Relaxed structures: In0.6875Al0.3125As/GaAs0.25Sb0.75 on InP(110)

Each layer is strained to the substrate's lattice, and an alloy is one quasirandom cell.

A superlattice of the two layers (Al10As40Ga32In22Sb24), relaxed in r2SCAN:
128
Lattice="8.3226 0 0 0 11.77 0 0 0 34.1138" pbc="T T T"
As 6.238 4.275 1.01
As 2.084 10.167 0.974
As 2.082 4.317 1.074
In 8.307 5.841 1.083
In 4.183 11.671 1.115
In 4.176 5.867 1.157
As 6.233 10.079 1.199
In 8.3 11.67 1.182
In 6.245 2.874 3.237
As 8.222 7.339 3.207
In 2.084 8.751 3.199
As 4.16 1.338 3.272
In 2.074 2.869 3.262
Al 6.244 8.744 3.282
As 8.32 1.29 3.416
As 4.262 7.298 3.366
As 2.182 4.478 5.338
As 6.142 4.454 5.334
Al 4.175 5.906 5.39
In 8.313 5.902 5.374
As 6.348 10.106 5.364
As 1.98 10.178 5.424
In 4.18 11.591 5.383
Al 8.309 11.608 5.402
As 8.316 1.285 7.383
In 2.073 2.879 7.417
In 6.251 2.872 7.405
As 4.162 7.384 7.379
Al 6.243 8.748 7.443
Al 2.083 8.755 7.433
As 4.168 1.351 7.476
As 0.003 7.443 7.48
As 2.089 10.087 9.495
As 2.074 4.341 9.586
As 6.253 4.316 9.567
In 4.177 5.893 9.583
In 8.312 5.886 9.579
As 6.233 10.009 9.576
In 4.182 11.616 9.589
In 8.303 11.622 9.601
As 4.165 1.318 11.735
In 2.074 2.858 11.741
In 6.248 2.872 11.743
As 8.219 7.352 11.724
Al 6.242 8.757 11.707
As 4.27 7.3 11.824
In 2.088 8.749 11.753
As 8.319 1.259 11.851
As 6.135 4.44 13.842
As 2.182 4.484 13.795
As 6.345 10.106 13.784
Al 4.169 5.911 13.855
In 8.31 5.894 13.877
In 4.178 11.605 13.877
Al 8.317 11.608 13.874
As 1.985 10.187 13.954
Al 6.247 8.707 15.829
As 0.034 1.299 15.862
In 6.251 2.832 15.897
In 2.067 2.95 15.904
As 4.126 7.366 15.882
As 4.121 1.363 15.98
As 0.033 7.425 16.009
Al 2.075 8.818 15.994
Ga 4.058 5.944 17.927
Sb 6.248 10.328 17.928
Ga 0.09 0.051 17.986
As 2.051 4.506 18.034
Ga 0.098 5.983 17.981
As 2.061 10.321 18.016
Ga 4.056 11.741 17.96
Sb 6.265 4.507 18.089
As 0.069 1.495 20.036
Ga 1.998 3.041 20.033
Sb 4.121 1.507 20.071
Ga 6.354 2.89 20.145
Sb 0.051 7.471 20.132
Sb 4.102 7.456 20.082
Ga 6.234 8.91 20.106
Ga 2.081 9.095 20.176
Ga 0.109 0.13 22.136
Ga 4.146 5.968 22.221
Sb 6.25 10.411 22.249
Ga 4.045 0.066 22.251
Sb 2.063 4.437 22.268
Sb 6.26 4.434 22.276
Ga 0.015 5.995 22.266
As 2.064 10.419 22.271
Sb 0.049 1.508 24.408
Sb 4.111 1.52 24.428
Ga 6.247 2.987 24.447
Sb 4.115 7.448 24.4
Sb 0.046 7.452 24.419
Ga 6.254 8.934 24.433
Ga 2.065 9.094 24.409
Ga 2.072 3.115 24.532
Ga 4.058 0.011 26.549
Ga 0.105 5.93 26.546
Ga 0.096 0.088 26.628
As 2.062 4.47 26.584
Sb 6.257 4.462 26.596
Ga 4.052 5.91 26.555
As 2.061 10.389 26.565
Sb 6.253 10.385 26.605
Ga 2.001 3.045 28.619
As 0.07 1.518 28.655
Sb 4.122 1.521 28.665
Ga 6.353 2.894 28.708
Sb 4.1 7.444 28.679
Sb 0.056 7.452 28.67
Ga 6.238 8.889 28.739
Ga 2.08 9.085 28.693
Ga 0.102 0.131 30.719
Ga 4.051 0.045 30.812
Sb 6.264 4.446 30.836
Ga 0.009 6.001 30.818
Ga 4.148 5.958 30.815
As 2.057 10.411 30.802
Sb 2.056 4.434 30.869
Sb 6.257 10.409 30.884
Ga 2.073 9.034 32.9
Sb 0.01 1.488 32.987
Sb 4.149 1.507 32.975
Ga 6.247 3.022 33.032
Sb 0.012 7.469 32.951
Sb 4.148 7.459 32.96
Ga 2.074 3.046 33.109
Ga 6.247 8.975 33.113
